Relaxed crystal structures

Sr2CeIrO6 (P21/c), relaxed in PBE:
{"group": "P2_1/c", "cell": {"a": 5.858, "b": 5.919, "c": 10.116, "beta": 124.81}, "sites": [["Sr", "4e", 0.2616, 0.0379, 0.7515], ["Ce", "2a", 0, 0, 0], ["Ir", "2d", 0.5, 0, 0.5], ["O", "4e", 0.1886, 0.0187, 0.2642], ["O", "4e", 0.268, 0.7021, 0.0402], ["O", "4e", 0.3422, 0.2267, 0.0405]]}

CeTaO4 (Cmc21), relaxed in PBE:
{"group": "Cmc2_1", "cell": {"a": 3.951, "b": 15.083, "c": 5.599}, "sites": [["Ce", "4a", 0.5, 0.3204, 0.44], ["Ta", "4a", 0, 0.4159, -0.0116], ["O", "4a", 0, 0.3362, 0.7179], ["O", "4a", 0, 0.3009, 0.2], ["O", "4a", 0, 0.4725, 0.3262], ["O", "4a", 0.5, 0.4092, 0.0247]]}

CeNbO4 (I41/a), relaxed in PBE:
{"group": "I4_1/a", "origin": 2, "cell": {"a": 5.394, "c": 11.584}, "sites": [["Ce", "4a", 0, 0.25, 0.125], ["Nb", "4b", 0, 0.25, 0.625], ["O", "16f", 0.1632, 0.0037, 0.7107]]}

CeTaO4 (P2/c), relaxed in PBE:
{"group": "P2/a", "cell": {"a": 5.472, "b": 5.713, "c": 5.304, "beta": 97.05}, "sites": [["Ce", "2e", 0.25, 0.7697, 0], ["Ta", "2f", 0.25, 0.3198, 0.5], ["O", "4g", 0.4981, 0.4361, 0.2779], ["O", "4g", 0.1163, 0.1004, 0.2545]]}

CeZrTaO6 (Cm), relaxed in PBE:
{"group": "Cm", "cell": {"a": 10.457, "b": 3.94, "c": 7.416, "beta": 118.21}, "sites": [["Ce", "2a", 0, 0, 0], ["Zr", "2a", 0.8185, 0, 0.3787], ["Ta", "2a", 0.1713, 0, 0.6081], ["O", "2a", 0.9837, 0, 0.3127], ["O", "2a", 0.023, 0, 0.6865], ["O", "2a", 0.6467, 0, 0.1044], ["O", "2a", 0.3378, 0, 0.8678], ["O", "2a", 0.2781, 0, 0.4227], ["O", "2a", 0.6989, 0, 0.5795]]}

CeTa2O6 (Pmma), relaxed in PBE:
{"group": "Pmma", "cell": {"a": 5.636, "b": 7.962, "c": 5.615}, "sites": [["Ce", "2e", 0.25, 0, 0.2415], ["Ta", "4k", 0.25, 0.2602, 0.7506], ["O", "2e", 0.25, 0, 0.7914], ["O", "2f", 0.25, 0.5, 0.7123], ["O", "4g", 0, 0.2461, 0], ["O", "4h", 0, 0.2057, 0.5]]}

Ce2Ta5O9 (P4/mmm), relaxed in PBE:
{"group": "P4/mmm", "cell": {"a": 4.176, "c": 11.994}, "sites": [["Ce", "2h", 0.5, 0.5, 0.1769], ["Ta", "1a", 0, 0, 0], ["Ta", "2g", 0, 0, 0.3371], ["Ta", "2e", 0, 0.5, 0.5], ["O", "2f", 0, 0.5, 0], ["O", "2g", 0, 0, 0.1637], ["O", "4i", 0, 0.5, 0.3155], ["O", "1d", 0.5, 0.5, 0.5]]}

CeTa2O6 (C2/m), relaxed in PBE:
{"group": "C2/m", "cell": {"a": 9.719, "b": 4.067, "c": 7.215, "beta": 115.57}, "sites": [["Ce", "2a", 0, 0, 0], ["Ta", "4i", 0.8166, 0, 0.4053], ["O", "4i", 0.9864, 0, 0.3174], ["O", "4i", 0.6529, 0, 0.1373], ["O", "4i", 0.3062, 0, 0.4048]]}

CaTa2O6 (C2/m), no spin, relaxed in PBE:
{"group": "C2/m", "cell": {"a": 10.09, "b": 3.844, "c": 7.331, "beta": 116.27}, "sites": [["Ca", "2a", 0, 0, 0], ["Ta", "4i", 0.8217, 0, 0.3751], ["O", "4i", 0.9822, 0, 0.3128], ["O", "4i", 0.6627, 0, 0.1242], ["O", "4i", 0.2999, 0, 0.4343]]}

CeTa2O6 (P-1), relaxed in PBE:
{"group": "P-1", "cell": {"a": 5.253, "b": 8.132, "c": 7.245, "alpha": 88.38, "beta": 113.54, "gamma": 68.99}, "sites": [["Ce", "1a", 0, 0, 0], ["Ce", "1c", 0, 0.5, 0], ["Ta", "2i", 0.3667, 0.9127, 0.5843], ["Ta", "2i", 0.3644, 0.4041, 0.6092], ["O", "2i", 0.0285, 0.9967, 0.6824], ["O", "2i", 0.03, 0.5016, 0.6825], ["O", "2i", 0.6933, 0.8223, 0.8548], ["O", "2i", 0.6898, 0.328, 0.8747], ["O", "2i", 0.6176, 0.8401, 0.3944], ["O", "2i", 0.5935, 0.3571, 0.4231]]}

CeVO4 (I41/amd), relaxed in PBE:
{"group": "I4_1/amd", "origin": 2, "cell": {"a": 7.378, "c": 6.47}, "sites": [["Ce", "4a", 0, 0.75, 0.125], ["V", "4b", 0, 0.25, 0.375], ["O", "16h", 0, 0.431, 0.2041]]}
